Relaxed structures from a DFT study of a Si vacancy near the interface of SiO2 on the polar faces of 4H-SiC

They can include metastable forms and reference structures, such as a clean host or a free molecule. Learned potentials proposed many of the starting structures, and made any amorphous part.

A periodic cell (C91H8O63Si119, charge -2, net moment 2 μB), relaxed in r2SCAN:
281
Lattice="11.0972 0 0 -0.4268 11.089 0 -0.8096 0.6209 25.9901" pbc="T T T"
C 4.06 4.62 0.494
C 4.935 1.614 0.618
C 3.17 7.619 0.633
C 7.951 1.037 0.724
C 1.876 2.372 0.745
C 0.964 5.292 0.717
C 6.151 6.854 0.698
C 8.266 9.023 0.69
C 2.31 10.551 0.746
C 10.842 0.103 0.756
C 10.001 3.045 0.774
C 7.024 3.882 0.774
C 9.175 6.059 0.806
C 0.174 8.281 0.794
C 5.298 9.804 0.769
Si 3.622 2.881 1.213
Si 2.748 5.842 1.16
Si 6.585 2.165 1.341
Si 5.73 5.121 1.292
Si 7.846 7.316 1.345
Si 4.872 8.077 1.333
Si 1.887 8.81 1.337
Si 7.024 10.314 1.26
Si 4.027 11.032 1.348
Si 1.45 0.651 1.37
Si 0.595 3.57 1.373
Si 8.727 4.31 1.385
Si -0.234 6.576 1.427
Si 9.972 9.492 1.369
Si 9.623 1.358 1.484
C 3.606 2.885 3.145
C 2.735 5.832 3.114
C 1.452 0.659 3.249
C 6.577 2.142 3.225
C 5.712 5.103 3.188
C 7.861 7.311 3.226
C 4.864 8.064 3.212
C 1.888 8.797 3.223
C 9.983 9.512 3.249
C 7.019 10.304 3.18
C 4.019 11.026 3.228
C 9.585 1.379 3.318
C 0.602 3.599 3.25
C 8.72 4.348 3.255
C -0.237 6.563 3.279
Si 5.291 3.376 3.837
Si 2.324 4.114 3.813
Si 4.431 6.332 3.821
Si 1.48 7.063 3.847
Si 6.576 8.563 3.835
Si 6.153 0.42 3.856
Si 3.168 1.168 3.85
Si 0.193 1.886 3.916
Si 8.281 2.623 3.886
Si 10.429 4.835 3.889
Si 7.422 5.586 3.852
Si 9.566 7.796 3.886
Si 3.589 9.298 3.861
Si 0.6 10.018 3.877
Si 8.709 10.742 3.894
C 6.145 0.407 5.744
C 3.159 1.164 5.75
C 5.287 3.371 5.732
C 2.319 4.115 5.722
C 7.419 5.587 5.738
C 4.428 6.334 5.719
C 1.47 7.065 5.739
C 6.567 8.557 5.728
C 0.177 1.89 5.787
C 8.274 2.622 5.761
C 10.421 4.841 5.763
C 9.562 7.799 5.764
C 3.581 9.296 5.75
C 0.595 10.023 5.767
C 8.701 10.746 5.771
Si 1.455 0.661 6.409
Si 9.555 1.386 6.391
Si 6.56 2.128 6.378
Si 3.587 2.884 6.388
Si 0.616 3.621 6.387
Si 8.704 4.351 6.375
Si 5.703 5.102 6.36
Si 2.736 5.834 6.383
Si -0.24 6.571 6.378
Si 7.841 7.319 6.367
Si 4.858 8.059 6.372
Si 1.879 8.791 6.393
Si 9.985 9.524 6.406
Si 6.991 10.269 6.399
Si 4.01 11.018 6.391
C 8.703 4.348 8.242
C 5.693 5.103 8.232
C -0.242 6.577 8.246
C 7.832 7.325 8.233
C 1.445 0.664 8.293
C 9.549 1.383 8.255
C 6.55 2.121 8.25
C 3.58 2.879 8.28
C 0.613 3.623 8.26
C 2.723 5.832 8.271
C 4.851 8.058 8.253
C 1.868 8.793 8.273
C 9.978 9.528 8.284
C 6.984 10.274 8.279
C 4.001 11.016 8.277
Si 6.962 3.853 8.839
Si 9.132 6.106 8.837
Si 7.844 0.912 8.923
Si 4.85 1.646 8.944
Si 1.876 2.395 8.937
Si 10.009 3.096 8.865
Si 3.999 4.604 8.924
Si 1.017 5.343 8.932
Si 6.129 6.825 8.89
Si 3.148 7.559 8.919
Si 0.16 8.295 8.923
Si 8.261 9.039 8.921
Si 5.276 9.779 8.926
Si 2.299 10.516 8.926
Si -0.699 11.255 8.929
C 10.018 3.08 10.72
C 6.949 3.846 10.68
C 9.124 6.109 10.673
C 7.843 0.919 10.813
C 1.868 2.402 10.837
C 3.996 4.606 10.822
C 1.006 5.342 10.841
C 6.118 6.824 10.764
C 3.14 7.562 10.796
C 0.144 8.291 10.81
C 8.25 9.037 10.806
C 5.268 9.782 10.808
C 2.288 10.518 10.806
C -0.71 11.259 10.818
C 4.843 1.648 10.859
Si 8.697 4.347 11.115
Si 1.432 0.664 11.429
Si 5.733 5.095 11.391
Si -0.313 6.561 11.446
Si 7.819 7.293 11.408
Si 1.856 8.789 11.439
Si 9.957 9.527 11.446
Si 9.542 1.409 11.487
Si 6.573 2.16 11.454
Si 3.565 2.898 11.509
Si 0.565 3.617 11.484
Si 2.727 5.85 11.477
Si 4.861 8.06 11.476
Si 6.968 10.264 11.471
Si 3.991 10.991 11.487
C 8.715 4.298 12.834
C 7.946 7.125 13.224
C 1.432 0.667 13.281
C 5.775 5.073 13.256
C 4.76 8.031 13.299
C 1.826 8.8 13.307
C 9.953 9.543 13.322
C 6.992 10.437 13.288
C 6.574 2.191 13.363
C 0.531 3.619 13.438
C 2.748 5.854 13.377
C -0.345 6.545 13.361
C 3.978 10.985 13.396
C 9.549 1.427 13.471
C 3.543 2.915 13.462
Si 7.591 5.406 13.8
Si 8.315 2.853 13.896
Si 10.149 4.787 13.877
Si 4.564 6.342 13.92
Si 1.384 7.076 13.926
Si 9.463 7.824 13.931
Si 0.566 10.03 13.911
Si 6.12 0.438 13.97
Si 3.129 1.137 13.963
Si 0.187 1.862 14.018
Si 5.31 3.418 13.952
Si 3.553 9.203 14.018
Si 8.649 10.736 14.002
Si 2.221 4.198 14.058
C 8.664 4.382 15.155
H 1.243 7.154 15.377
O 4.807 6.165 15.547
O 9.234 7.939 15.538
O 6.022 0.578 15.578
O 2.942 1.019 15.594
O 5.498 3.63 15.578
O 3.32 8.954 15.634
O 0.637 10.205 15.556
O 8.616 10.496 15.629
O 0.421 1.648 15.679
O 2.009 4.469 15.686
Si 1.53 0.528 16.241
H 8.632 4.429 16.239
Si 8.41 9.06 16.413
Si 5.214 4.923 16.512
O 6.883 8.701 16.709
Si 6.264 0.935 17.122
H 10.409 1.698 17.056
Si 2.446 5.144 17.107
O 2.505 6.752 17.096
Si 3.187 8.244 17.106
O 7.485 2.001 17.275
O 3.923 4.577 17.428
O 6.333 5.247 17.632
O 4.928 1.673 17.709
O 4.658 8.173 17.708
O 9.198 9.04 17.846
O 1.27 11.49 17.836
O 10.032 1.51 17.928
O 6.193 10.697 17.916
O 2.154 9.081 18.046
Si 5.962 9.063 18.216
O 1.554 4.585 18.345
Si 8.664 2.218 18.357
O 8.888 3.824 18.521
O 9.147 6.508 18.717
Si 1.616 10.315 18.937
Si 8.639 8.039 18.995
O 7.045 8.173 19.129
Si 4.634 2.279 19.18
Si 5.96 5.106 19.241
O 3.055 2.61 19.363
O 5.494 3.586 19.532
Si 8.816 5.124 19.48
Si 1.938 3.717 19.669
H 4.959 6.071 19.682
O 5.097 9.541 19.685
O 8.217 1.535 19.764
O 0.248 10.065 19.764
O 7.328 5.277 20.094
O 2.72 10.652 20.078
O 5.128 1.162 20.226
O 0.581 3.013 20.214
O 9.307 8.502 20.394
Si 4.327 10.677 20.449
O 9.852 4.886 20.701
O 2.461 4.695 20.891
Si -0.864 9.721 20.871
Si 8.728 1.181 21.245
Si -0.466 3.608 21.308
O 9.305 10.992 21.275
O 9.597 2.465 21.75
O 1.069 6.727 21.788
O 4.715 10.562 22.052
O 7.43 0.958 22.214
Si 1.673 5.27 22.182
O -0.127 9.116 22.2
O 0.453 4.225 22.524
Si 0.216 7.667 22.791
Si 5.667 11.486 22.973
O 9.972 6.829 23.214
O 2.562 5.507 23.519
O 5.173 1.491 23.731
O 8.824 4.466 24.09
O 1.151 7.872 24.109
O 4.163 3.683 24.22
O 9.745 2.031 24.327
O 5.1 5.984 24.316
O 3.94 8.178 24.276
O 6.677 8.244 24.282
O 2.379 10.106 24.328
O 8.719 10.363 24.335
O 6.176 10.665 24.274
O -0.004 11.256 24.328
O 2.617 1.585 24.36
Si 9.588 5.883 24.458
Si 3.705 5.155 24.603
Si 4.098 2.17 24.703
Si 5.324 7.509 24.82
Si 2.448 8.555 24.779
Si 7.311 9.675 24.822
Si 1.497 11.317 24.891
Si 9.626 11.625 24.882
Si 8.777 3.127 25.035
O 7.409 2.161 25.313
O -0.105 5.643 25.281
O 8.544 6.76 25.349
H 0.98 3.002 25.64
H 6.245 4.491 25.671
H -0.656 8.855 25.689
H 4.462 10.435 25.666

A periodic cell (C91H8O63Si119, charge -1, net moment 1 μB), relaxed in r2SCAN:
281
Lattice="11.0972 0 0 -0.4268 11.089 0 -0.8096 0.6209 25.9901" pbc="T T T"
C 4.062 4.635 0.502
C 4.934 1.636 0.647
C 3.167 7.623 0.612
C 7.964 1.041 0.732
C 0.975 5.301 0.724
C 6.158 6.863 0.691
C 8.277 9.028 0.694
C 10.854 0.112 0.756
C 1.891 2.383 0.756
C 10.019 3.051 0.779
C 7.037 3.891 0.77
C 9.187 6.067 0.809
C 0.186 8.289 0.795
C 5.306 9.817 0.778
C 2.32 10.561 0.754
Si 3.63 2.9 1.238
Si 2.757 5.853 1.171
Si 6.6 2.177 1.346
Si 5.742 5.13 1.292
Si 7.856 7.321 1.347
Si 4.877 8.085 1.326
Si 1.899 8.818 1.339
Si 7.036 10.321 1.27
Si 1.463 0.662 1.377
Si 0.611 3.579 1.382
Si 8.742 4.318 1.387
Si -0.221 6.585 1.432
Si 9.986 9.499 1.372
Si 4.037 11.043 1.362
Si 9.637 1.365 1.492
C 2.76 5.845 3.123
C 6.601 2.155 3.23
C 3.629 2.902 3.162
C 5.737 5.114 3.19
C 7.883 7.32 3.227
C 4.885 8.072 3.209
C 1.915 8.806 3.225
C 7.041 10.314 3.186
C 4.042 11.037 3.238
C 1.477 0.671 3.254
C 9.611 1.39 3.323
C 0.628 3.611 3.258
C 8.744 4.357 3.257
C -0.212 6.573 3.283
C 10.008 9.522 3.251
Si 5.32 3.392 3.848
Si 2.349 4.128 3.826
Si 4.459 6.343 3.828
Si 6.599 8.572 3.836
Si 6.178 0.433 3.86
Si 3.193 1.182 3.858
Si 0.218 1.897 3.921
Si 8.307 2.634 3.89
Si 10.454 4.845 3.892
Si 7.447 5.596 3.856
Si 1.507 7.073 3.852
Si 9.591 7.805 3.886
Si 3.617 9.307 3.868
Si 0.63 10.027 3.878
Si 8.736 10.753 3.896
C 6.18 0.425 5.747
C 5.327 3.39 5.749
C 2.356 4.13 5.736
C 7.456 5.599 5.744
C 4.47 6.346 5.731
C 1.51 7.075 5.744
C 6.604 8.568 5.731
C 3.197 1.18 5.756
C 0.212 1.9 5.792
C 8.308 2.633 5.765
C 10.455 4.85 5.766
C 9.599 7.808 5.763
C 3.624 9.305 5.761
C 0.639 10.032 5.767
C 8.738 10.758 5.772
Si 1.496 0.673 6.405
Si 9.59 1.398 6.393
Si 6.599 2.144 6.388
Si 3.627 2.901 6.397
Si 0.652 3.631 6.39
Si 8.74 4.361 6.378
Si 5.748 5.121 6.382
Si 2.78 5.848 6.394
Si -0.2 6.58 6.375
Si 7.88 7.33 6.369
Si 4.904 8.066 6.385
Si 1.924 8.799 6.397
Si 10.028 9.533 6.396
Si 7.026 10.285 6.391
Si 4.049 11.033 6.393
C 8.745 4.357 8.244
C -0.189 6.582 8.242
C 7.89 7.339 8.237
C 1.497 0.677 8.286
C 9.589 1.396 8.261
C 6.596 2.138 8.268
C 3.633 2.9 8.293
C 0.66 3.631 8.264
C 5.754 5.13 8.269
C 2.785 5.85 8.288
C 4.915 8.064 8.281
C 1.927 8.798 8.283
C 10.034 9.54 8.268
C 7.022 10.29 8.269
C 4.046 11.032 8.283
Si 9.186 6.109 8.83
Si 7.883 0.921 8.926
Si 1.929 2.406 8.934
Si 10.051 3.114 8.869
Si 7.014 3.868 8.866
Si 4.063 4.624 8.949
Si 1.079 5.349 8.923
Si 6.212 6.849 8.942
Si 3.215 7.573 8.94
Si 0.214 8.3 8.909
Si 8.313 9.064 8.889
Si 5.32 9.794 8.918
Si 2.344 10.527 8.921
Si -0.647 11.269 8.907
Si 4.898 1.662 8.951
C 10.062 3.097 10.728
C 7.007 3.86 10.714
C 9.201 6.1 10.661
C 8.312 9.098 10.747
C 7.878 0.924 10.838
C 1.934 2.409 10.834
C 1.094 5.337 10.823
C 3.23 7.581 10.848
C 0.203 8.285 10.793
C 5.307 9.802 10.805
C 2.333 10.525 10.803
C -0.648 11.277 10.783
C 4.893 1.662 10.874
C 4.083 4.634 10.856
C 6.254 6.867 10.871
Si 8.748 4.365 11.162
Si 1.477 0.673 11.416
Si -0.236 6.533 11.406
Si 1.901 8.799 11.433
Si 10.017 9.549 11.4
Si 7.005 10.272 11.432
Si 9.597 1.41 11.451
Si 6.617 2.175 11.476
Si 3.624 2.919 11.518
Si 0.628 3.616 11.464
Si 5.83 5.123 11.462
Si 2.797 5.86 11.489
Si 8.037 7.376 11.456
Si 4.951 8.093 11.498
Si 4.02 11.009 11.481
C 8.748 4.302 12.887
C 9.943 9.49 13.245
C 1.449 0.646 13.269
C 5.868 5.116 13.333
C -0.331 6.469 13.286
C 1.847 8.794 13.303
C 6.89 10.209 13.331
C 9.564 1.38 13.393
C 6.617 2.182 13.409
C 0.602 3.588 13.402
C 2.807 5.91 13.396
C 5.023 8.197 13.445
C 3.982 11.001 13.4
C 3.596 2.931 13.479
Si 9.249 7.563 13.609
Si 8.387 2.815 13.896
Si 10.229 4.711 13.87
Si 1.352 7.079 13.906
C 6.335 8.892 13.929
Si 0.531 9.998 13.886
Si 8.675 10.705 13.877
Si 6.12 0.449 13.968
Si 3.129 1.155 13.96
Si 0.2 1.838 13.977
Si 5.368 3.449 13.99
Si 2.271 4.209 14.046
Si 4.644 6.381 13.968
Si 3.524 9.246 14.043
Si 7.781 5.425 14.05
C 8.866 4.137 15.216
O 9.175 7.874 15.242
O 6.674 8.656 15.269
H 1.178 7.171 15.352
O 0.615 10.192 15.54
O 8.586 10.482 15.514
O 6.002 0.422 15.59
O 2.919 1.02 15.592
O 0.381 1.638 15.647
O 5.489 3.646 15.637
O 4.788 6.21 15.606
O 1.994 4.473 15.671
O 3.293 8.969 15.668
Si 8.197 8.951 15.911
Si 1.489 0.531 16.202
H 8.914 4.117 16.299
Si 5.174 4.946 16.548
Si 6.161 0.721 17.149
H 10.333 1.724 17.06
Si 2.377 5.144 17.099
O 2.384 6.761 17.098
Si 3.036 8.25 17.109
O 7.384 1.757 17.337
O 3.863 4.609 17.443
O 8.411 8.794 17.485
O 6.253 5.302 17.699
O 1.629 0.432 17.809
O 4.826 1.431 17.755
O 4.487 8.152 17.807
O 9.966 1.52 17.934
O 6.002 10.377 17.884
O 2.068 9.118 18.083
O 1.477 4.589 18.332
Si 8.555 2.127 18.382
O 8.667 3.743 18.558
O 8.868 6.453 18.694
Si 5.501 9.046 18.671
Si 8.265 7.952 18.844
Si 1.456 10.356 18.926
Si 4.519 2.208 19.144
O 6.674 8.034 19.139
O 2.958 2.594 19.283
Si 5.841 5.034 19.281
O 5.455 3.473 19.412
Si 8.645 5.06 19.499
Si 1.854 3.703 19.646
O 0.035 10.067 19.622
O 8.125 1.414 19.774
H 4.786 5.912 19.774
O 4.766 9.545 20.006
O 9.011 8.658 20.081
O 0.494 3.003 20.188
O 7.182 5.209 20.179
O 2.456 10.708 20.179
O 4.942 1.169 20.304
O 9.764 4.873 20.649
Si 10.042 9.695 20.744
Si 4.007 10.78 20.686
O 2.415 4.634 20.885
Si 8.64 1.154 21.273
Si -0.549 3.603 21.286
O 9.214 10.966 21.315
O 9.495 2.466 21.716
O 1.042 6.687 21.742
O -0.305 8.979 21.993
O 7.325 0.932 22.215
Si 1.632 5.237 22.175
O 4.48 10.684 22.237
O 0.382 4.215 22.492
Si 0.173 7.636 22.724
Si 5.601 11.523 23.071
O 9.958 6.788 23.195
O 2.511 5.506 23.513
O 5.219 1.573 23.851
O 1.128 7.956 24.003
O 8.836 4.459 24.098
O 4.1 3.703 24.22
O 9.776 2.035 24.312
O 5.07 5.991 24.303
O 3.929 8.179 24.257
O 6.675 8.243 24.274
O 2.396 10.126 24.334
O 8.702 10.383 24.327
O 6.148 10.643 24.299
O 0 11.228 24.329
O 2.615 1.59 24.367
Si 9.593 5.876 24.471
Si 3.668 5.178 24.606
Si 2.433 8.565 24.75
Si 4.068 2.21 24.758
Si 5.316 7.513 24.814
Si 7.312 9.671 24.832
Si 1.499 11.322 24.904
Si 9.634 11.626 24.883
Si 8.806 3.121 25.044
O 7.456 2.137 25.322
O -0.086 5.676 25.28
O 8.551 6.764 25.349
H 1.002 3.017 25.651
H 6.259 4.5 25.666
H -0.641 8.862 25.69
H 4.463 10.451 25.676

A periodic cell (C91H8O63Si119), relaxed in r2SCAN:
281
Lattice="11.0972 0 0 -0.4268 11.089 0 -0.8096 0.6209 25.9901" pbc="T T T"
C 4.062 4.637 0.502
C 4.933 1.638 0.647
C 3.167 7.625 0.611
C 7.963 1.042 0.732
C 0.974 5.303 0.723
C 6.158 6.865 0.691
C 8.277 9.029 0.695
C 10.853 0.114 0.755
C 1.889 2.385 0.756
C 10.017 3.053 0.779
C 7.036 3.893 0.771
C 9.186 6.069 0.809
C 0.185 8.291 0.796
C 5.304 9.819 0.778
C 2.319 10.563 0.753
Si 3.628 2.902 1.235
Si 2.756 5.855 1.167
Si 6.599 2.179 1.343
Si 5.741 5.133 1.289
Si 7.855 7.323 1.345
Si 4.876 8.087 1.323
Si 1.898 8.82 1.336
Si 7.035 10.323 1.266
Si 1.462 0.664 1.375
Si 0.609 3.581 1.38
Si 8.741 4.32 1.386
Si -0.222 6.588 1.431
Si 9.986 9.502 1.37
Si 4.035 11.045 1.359
Si 9.636 1.367 1.49
C 2.759 5.847 3.123
C 6.6 2.157 3.231
C 3.627 2.905 3.163
C 5.736 5.116 3.191
C 7.882 7.322 3.228
C 4.883 8.074 3.21
C 1.913 8.808 3.225
C 7.04 10.316 3.187
C 4.04 11.04 3.238
C 1.475 0.673 3.255
C 9.609 1.392 3.324
C 0.626 3.613 3.259
C 8.742 4.36 3.259
C -0.214 6.575 3.284
C 10.007 9.524 3.252
Si 5.318 3.394 3.844
Si 2.348 4.131 3.822
Si 4.457 6.345 3.823
Si 1.505 7.075 3.849
Si 6.598 8.574 3.831
Si 6.177 0.436 3.856
Si 3.191 1.185 3.854
Si 0.217 1.9 3.918
Si 8.305 2.636 3.887
Si 10.453 4.847 3.89
Si 7.445 5.598 3.853
Si 9.589 7.807 3.883
Si 3.615 9.309 3.862
Si 0.628 10.03 3.874
Si 8.734 10.755 3.893
C 6.178 0.428 5.748
C 5.325 3.392 5.749
C 2.353 4.133 5.736
C 7.454 5.601 5.746
C 4.468 6.348 5.731
C 1.507 7.077 5.746
C 6.602 8.57 5.732
C 3.194 1.184 5.756
C 0.21 1.903 5.793
C 8.307 2.636 5.768
C 10.453 4.853 5.769
C 9.598 7.811 5.766
C 3.622 9.308 5.761
C 0.637 10.034 5.768
C 8.736 10.761 5.773
Si 1.493 0.676 6.4
Si 9.588 1.402 6.388
Si 6.597 2.147 6.382
Si 3.625 2.904 6.392
Si 0.65 3.634 6.386
Si 8.738 4.365 6.376
Si 5.746 5.122 6.376
Si 2.778 5.851 6.388
Si -0.203 6.582 6.372
Si 7.878 7.332 6.363
Si 4.901 8.069 6.376
Si 1.921 8.802 6.391
Si 10.026 9.536 6.391
Si 7.024 10.288 6.384
Si 4.046 11.036 6.385
C -0.192 6.584 8.248
C 7.887 7.342 8.24
C 1.494 0.68 8.287
C 9.587 1.4 8.264
C 6.595 2.141 8.27
C 3.631 2.903 8.293
C 0.658 3.634 8.266
C 8.744 4.362 8.251
C 5.752 5.131 8.27
C 2.783 5.852 8.29
C 4.911 8.068 8.278
C 1.925 8.801 8.284
C 10.031 9.542 8.271
C 7.021 10.294 8.269
C 4.042 11.036 8.28
Si 9.182 6.113 8.83
Si 7.882 0.924 8.919
Si 4.895 1.667 8.943
Si 1.928 2.409 8.929
Si 10.05 3.117 8.867
Si 7.012 3.872 8.863
Si 4.06 4.626 8.943
Si 1.078 5.351 8.919
Si 6.206 6.85 8.928
Si 3.212 7.576 8.931
Si 0.212 8.303 8.905
Si 8.311 9.067 8.881
Si 5.315 9.799 8.901
Si 2.341 10.531 8.913
Si -0.649 11.272 8.903
C 10.06 3.101 10.732
C 7.005 3.862 10.719
C 9.196 6.109 10.673
C 7.876 0.924 10.843
C 1.932 2.411 10.835
C 1.095 5.34 10.826
C 3.229 7.586 10.849
C 0.202 8.289 10.797
C 8.308 9.1 10.751
C 5.3 9.811 10.795
C 2.33 10.529 10.802
C -0.651 11.278 10.787
C 4.891 1.666 10.875
C 4.081 4.637 10.857
C 6.242 6.87 10.866
Si 8.745 4.366 11.167
Si 1.475 0.677 11.411
Si 9.597 1.413 11.448
Si -0.232 6.536 11.402
Si 8.015 7.378 11.433
Si 1.902 8.804 11.424
Si 10.018 9.552 11.397
Si 6.994 10.272 11.403
Si 6.614 2.177 11.47
Si 3.621 2.923 11.514
Si 0.629 3.618 11.461
Si 5.826 5.123 11.458
Si 2.798 5.862 11.488
Si 4.948 8.106 11.467
Si 4.014 11.018 11.467
C 8.75 4.302 12.893
C 1.449 0.646 13.268
C 5.873 5.12 13.334
C -0.322 6.469 13.286
C 1.859 8.793 13.3
C 9.942 9.482 13.253
C 6.89 10.171 13.33
C 9.564 1.376 13.4
C 6.623 2.173 13.415
C 0.606 3.589 13.403
C 2.817 5.916 13.402
C 5.063 8.207 13.439
C 3.98 11.006 13.397
C 3.598 2.933 13.481
Si 9.277 7.558 13.632
Si 8.394 2.814 13.907
Si 10.236 4.707 13.874
Si 1.361 7.079 13.911
Si 0.539 10.003 13.89
Si 8.69 10.708 13.887
Si 6.096 0.465 13.982
Si 3.123 1.162 13.96
Si 0.206 1.839 13.982
Si 5.366 3.449 13.997
Si 4.648 6.372 13.986
C 6.296 8.942 13.956
Si 3.512 9.268 14.049
Si 2.274 4.21 14.053
Si 7.793 5.418 14.064
C 8.875 4.138 15.225
O 6.729 8.579 15.153
O 9.216 7.864 15.272
H 1.178 7.181 15.355
O 0.616 10.191 15.541
O 8.569 10.479 15.526
O 6.023 0.375 15.596
O 2.924 1.009 15.59
O 0.389 1.638 15.648
O 5.495 3.649 15.639
O 4.808 6.216 15.616
O 1.99 4.476 15.672
O 3.318 8.953 15.66
Si 8.258 8.947 15.933
Si 1.493 0.531 16.212
H 8.922 4.118 16.309
Si 5.179 4.944 16.563
H 10.35 1.747 17.084
Si 2.373 5.14 17.107
O 2.385 6.759 17.09
Si 3.042 8.243 17.116
Si 6.169 0.699 17.164
O 7.393 1.733 17.331
O 3.861 4.607 17.439
O 8.372 8.773 17.498
O 4.829 1.408 17.75
O 6.255 5.304 17.709
O 1.631 0.43 17.813
O 4.499 8.139 17.799
O 9.966 1.501 17.939
O 6.009 10.347 17.881
O 2.08 9.127 18.073
O 1.475 4.585 18.335
Si 8.556 2.113 18.388
O 8.664 3.731 18.548
O 8.86 6.439 18.694
Si 5.496 9.03 18.69
Si 8.253 7.929 18.872
Si 1.454 10.352 18.933
Si 4.519 2.193 19.14
O 6.665 8.018 19.166
O 2.961 2.591 19.267
Si 5.846 5.016 19.293
O 5.468 3.452 19.389
Si 8.65 5.04 19.503
O 0.028 10.049 19.607
Si 1.856 3.695 19.651
O 8.118 1.4 19.774
H 4.786 5.886 19.79
O 4.744 9.536 20.006
O 9.011 8.648 20.085
O 0.5 2.987 20.187
O 7.188 5.188 20.187
O 2.445 10.703 20.188
O 4.937 1.155 20.299
O 9.776 4.857 20.64
Si 10.045 9.687 20.747
Si 3.997 10.774 20.698
O 2.419 4.626 20.884
Si 8.638 1.143 21.276
Si -0.542 3.589 21.289
O 9.215 10.958 21.308
O 9.495 2.457 21.71
O 1.042 6.678 21.739
O -0.295 8.973 21.988
O 7.323 0.922 22.213
Si 1.635 5.23 22.177
O 4.48 10.677 22.241
O 0.388 4.203 22.491
Si 0.178 7.629 22.725
Si 5.6 11.519 23.077
O 9.959 6.786 23.193
O 2.512 5.504 23.512
O 5.216 1.573 23.846
O 1.133 7.951 24.001
O 8.834 4.461 24.097
O 4.105 3.704 24.221
O 9.772 2.036 24.31
O 5.071 5.993 24.302
O 3.931 8.183 24.257
O 6.677 8.245 24.273
O 2.393 10.127 24.331
O 8.701 10.384 24.326
O 6.147 10.643 24.306
O -0.001 11.231 24.327
O 2.613 1.593 24.367
Si 9.591 5.877 24.47
Si 3.671 5.179 24.605
Si 2.434 8.566 24.748
Si 4.067 2.212 24.756
Si 5.317 7.515 24.813
Si 7.313 9.671 24.832
Si 1.498 11.324 24.902
Si 9.633 11.628 24.881
Si 8.803 3.123 25.043
O 7.452 2.139 25.322
O -0.087 5.677 25.28
O 8.551 6.767 25.35
H 1.001 3.019 25.651
H 6.259 4.502 25.666
H -0.643 8.864 25.69
H 4.461 10.453 25.676
